Relaxed surfaces of Er2Ti2O7 (Fd-3m)

Miller indices refer to the conventional cell with roughly a = 10.0 Å. A slab's termination, or an adsorbate's site, needn't be the most stable one. Unless it was free, the lattice is the bulk crystal's, which may come from another functional.

A (110) slab (12 Er, 42 O and 12 Ti atoms), relaxed in r2SCAN+rVV10 with the first 26 atoms held:
66
Lattice="7.0765 0 0 0 10.0077 0 0 0 25.8947" pbc="T T F"
Er 1.769 2.502 11.178
Ti 5.307 2.502 11.178
Ti 1.769 7.506 11.178
Er 5.307 7.506 11.178
O 3.846 1.251 11.486
O 6.769 1.251 11.486
O 0.308 8.757 11.486
O 3.23 8.757 11.486
Ti 0 0 12.947
Ti 3.538 0 12.947
O 1.769 0.816 12.947
O 5.307 3.317 12.947
O 1.769 3.753 12.947
Er 0 5.004 12.947
Er 3.538 5.004 12.947
O 5.307 6.255 12.947
O 1.769 6.69 12.947
O 5.307 9.192 12.947
O 3.846 1.251 14.409
O 6.769 1.251 14.409
O 0.308 8.757 14.409
O 3.23 8.757 14.409
Er 1.769 2.502 14.716
Ti 5.307 2.502 14.716
Ti 1.769 7.506 14.716
Er 5.307 7.506 14.716
O 3.752 1.28 7.428
O 6.862 1.28 7.428
Ti 5.307 2.229 7.735
Er 1.769 2.665 7.771
O 3.867 3.799 7.97
O 6.748 3.799 7.97
O 1.769 4.327 9.331
O 1.769 1.39 9.402
O 5.307 5.733 9.413
O 1.769 8.526 9.399
O 5.307 1.728 9.47
Ti 3.643 4.868 9.465
Ti 6.971 4.868 9.465
O 5.307 8.836 9.484
Er 0.039 9.938 9.468
Er 3.5 9.938 9.468
O 0.307 6.247 10.839
O 3.231 6.247 10.839
O 3.806 3.729 10.902
O 6.808 3.729 10.902
O 3.806 3.729 14.992
O 6.808 3.729 14.992
O 0.307 6.247 15.056
O 3.231 6.247 15.056
O 5.307 1.728 16.424
Ti 3.643 4.868 16.43
Ti 6.971 4.868 16.43
O 5.307 8.836 16.411
Er 0.039 9.938 16.427
Er 3.5 9.938 16.427
O 1.769 1.39 16.492
O 5.307 5.733 16.482
O 1.769 8.526 16.496
O 1.769 4.327 16.564
O 3.867 3.799 17.925
O 6.748 3.799 17.925
Er 1.769 2.665 18.124
Ti 5.307 2.229 18.16
O 3.752 1.28 18.467
O 6.862 1.28 18.467

A (100) slab (12 Er, 42 O and 12 Ti atoms), relaxed in r2SCAN+rVV10:
66
Lattice="7.0765 0 0 0 7.0765 0 0 0 30.2915" pbc="T T F"
O 6.449 2.001 7.316
O 6.449 5.075 7.316
Er 6.936 0 7.688
Ti 6.799 3.538 8.116
O 3.71 1.888 8.906
O 1.302 3.538 8.944
O 3.71 5.189 8.906
O 1.383 0 9.031
O 5.625 0 9.381
O 5.762 3.538 9.748
Ti 5.055 1.724 9.943
Ti 5.055 5.353 9.943
Er 1.97 1.747 10.16
Er 1.97 5.329 10.16
O 6.852 1.556 11.328
O 6.852 5.521 11.328
O 3.996 1.646 11.464
O 1.907 3.538 11.5
O 3.996 5.431 11.464
O 1.911 0 11.848
Ti 0.032 0 12.357
Er 0.129 3.538 12.609
Ti 3.626 0 12.787
Er 3.476 3.538 12.886
O 5.421 0 13.419
O 0.372 1.446 13.874
O 3.301 1.432 13.939
O 5.413 3.538 13.876
O 0.372 5.631 13.874
O 3.301 5.645 13.939
O 1.786 3.538 14.332
Ti 1.681 1.769 15.146
Er 5.486 1.769 15.146
Ti 1.681 5.307 15.146
Er 5.486 5.307 15.146
O 1.786 0 15.96
O 5.413 0 16.415
O 0.372 2.093 16.418
O 3.301 2.106 16.352
O 0.372 4.984 16.418
O 3.301 4.97 16.352
O 5.421 3.538 16.873
Er 3.476 0 17.406
Ti 3.626 3.538 17.505
Er 0.129 0 17.682
Ti 0.032 3.538 17.934
O 1.911 3.538 18.444
O 1.907 0 18.791
O 3.996 1.893 18.828
O 3.996 5.184 18.828
O 6.852 1.983 18.964
O 6.852 5.094 18.964
Er 1.97 1.791 20.131
Er 1.97 5.286 20.131
Ti 5.055 1.815 20.349
Ti 5.055 5.262 20.349
O 5.762 0 20.543
O 5.625 3.538 20.911
O 1.302 0 21.348
O 1.383 3.538 21.261
O 3.71 1.65 21.386
O 3.71 5.426 21.386
Ti 6.799 0 22.176
Er 6.936 3.538 22.604
O 6.449 1.537 22.976
O 6.449 5.54 22.976

A (110) slab (20 Er, 70 O and 20 Ti atoms), relaxed in r2SCAN+rVV10 with the first 34 atoms held:
110
Lattice="7.0765 0 0 0 10.0077 0 0 0 32.9712" pbc="T T F"
O 3.846 1.251 14.409
O 6.769 1.251 14.409
O 0.308 8.757 14.409
O 3.23 8.757 14.409
Er 1.769 2.502 14.716
Ti 5.307 2.502 14.716
Ti 1.769 7.506 14.716
Er 5.307 7.506 14.716
O 3.846 3.753 15.024
O 6.769 3.753 15.024
O 0.308 6.255 15.024
O 3.23 6.255 15.024
Er 0 0 16.486
Er 3.538 0 16.486
O 1.769 1.251 16.486
O 5.307 1.686 16.486
O 1.769 4.188 16.486
Ti 0 5.004 16.486
Ti 3.538 5.004 16.486
O 5.307 5.819 16.486
O 1.769 8.321 16.486
O 5.307 8.757 16.486
O 3.846 3.753 17.947
O 6.769 3.753 17.947
O 0.308 6.255 17.947
O 3.23 6.255 17.947
Er 1.769 2.502 18.255
Ti 5.307 2.502 18.255
Ti 1.769 7.506 18.255
Er 5.307 7.506 18.255
O 3.846 1.251 18.563
O 6.769 1.251 18.563
O 0.308 8.757 18.563
O 3.23 8.757 18.563
O 3.739 1.26 7.463
O 6.876 1.26 7.463
Ti 5.307 2.237 7.766
Er 1.769 2.735 7.772
O 3.897 3.745 7.972
O 6.717 3.745 7.972
O 1.769 4.673 8.997
O 5.307 5.745 9.346
O 1.769 8.643 9.31
Er 3.548 0.111 9.436
Er 7.067 0.111 9.436
Ti 3.624 4.859 9.433
Ti 6.991 4.859 9.433
O 5.307 8.928 9.409
O 1.769 1.531 9.461
O 5.307 1.733 9.493
O 0.306 6.336 10.73
O 3.232 6.336 10.73
O 3.727 3.744 10.874
O 6.888 3.744 10.874
Er 5.307 7.437 10.897
Ti 1.769 7.635 10.862
Ti 5.307 2.467 11.324
Er 1.769 2.376 11.402
O 3.858 1.282 11.526
O 6.757 1.282 11.526
O 0.328 8.794 11.486
O 3.21 8.794 11.486
O 5.307 3.388 12.918
Er 0.064 5.166 12.92
Er 3.474 5.166 12.92
O 5.307 6.337 12.876
O 1.769 6.714 12.924
O 1.769 0.832 12.981
O 1.769 3.818 12.993
O 5.307 9.251 12.994
Ti 3.545 9.935 12.963
Ti 7.07 9.935 12.963
O 1.769 0.832 19.99
O 1.769 3.818 19.978
O 1.769 6.714 20.047
O 5.307 9.251 19.977
Ti 3.545 9.935 20.008
Ti 7.07 9.935 20.008
O 5.307 3.388 20.053
Er 0.064 5.166 20.051
Er 3.474 5.166 20.051
O 5.307 6.337 20.095
O 3.858 1.282 21.445
O 6.757 1.282 21.445
O 0.328 8.794 21.485
O 3.21 8.794 21.485
Er 1.769 2.376 21.569
Ti 5.307 2.467 21.647
O 3.727 3.744 22.097
O 6.888 3.744 22.097
Er 5.307 7.437 22.074
Ti 1.769 7.635 22.109
O 0.306 6.336 22.242
O 3.232 6.336 22.242
Er 3.548 0.111 23.535
Er 7.067 0.111 23.535
O 1.769 1.531 23.51
O 5.307 1.733 23.478
Ti 3.624 4.859 23.538
Ti 6.991 4.859 23.538
O 5.307 5.745 23.625
O 5.307 8.928 23.562
O 1.769 8.643 23.661
O 1.769 4.673 23.975
O 3.897 3.745 24.999
O 6.717 3.745 24.999
Ti 5.307 2.237 25.205
Er 1.769 2.735 25.199
O 3.739 1.26 25.508
O 6.876 1.26 25.508
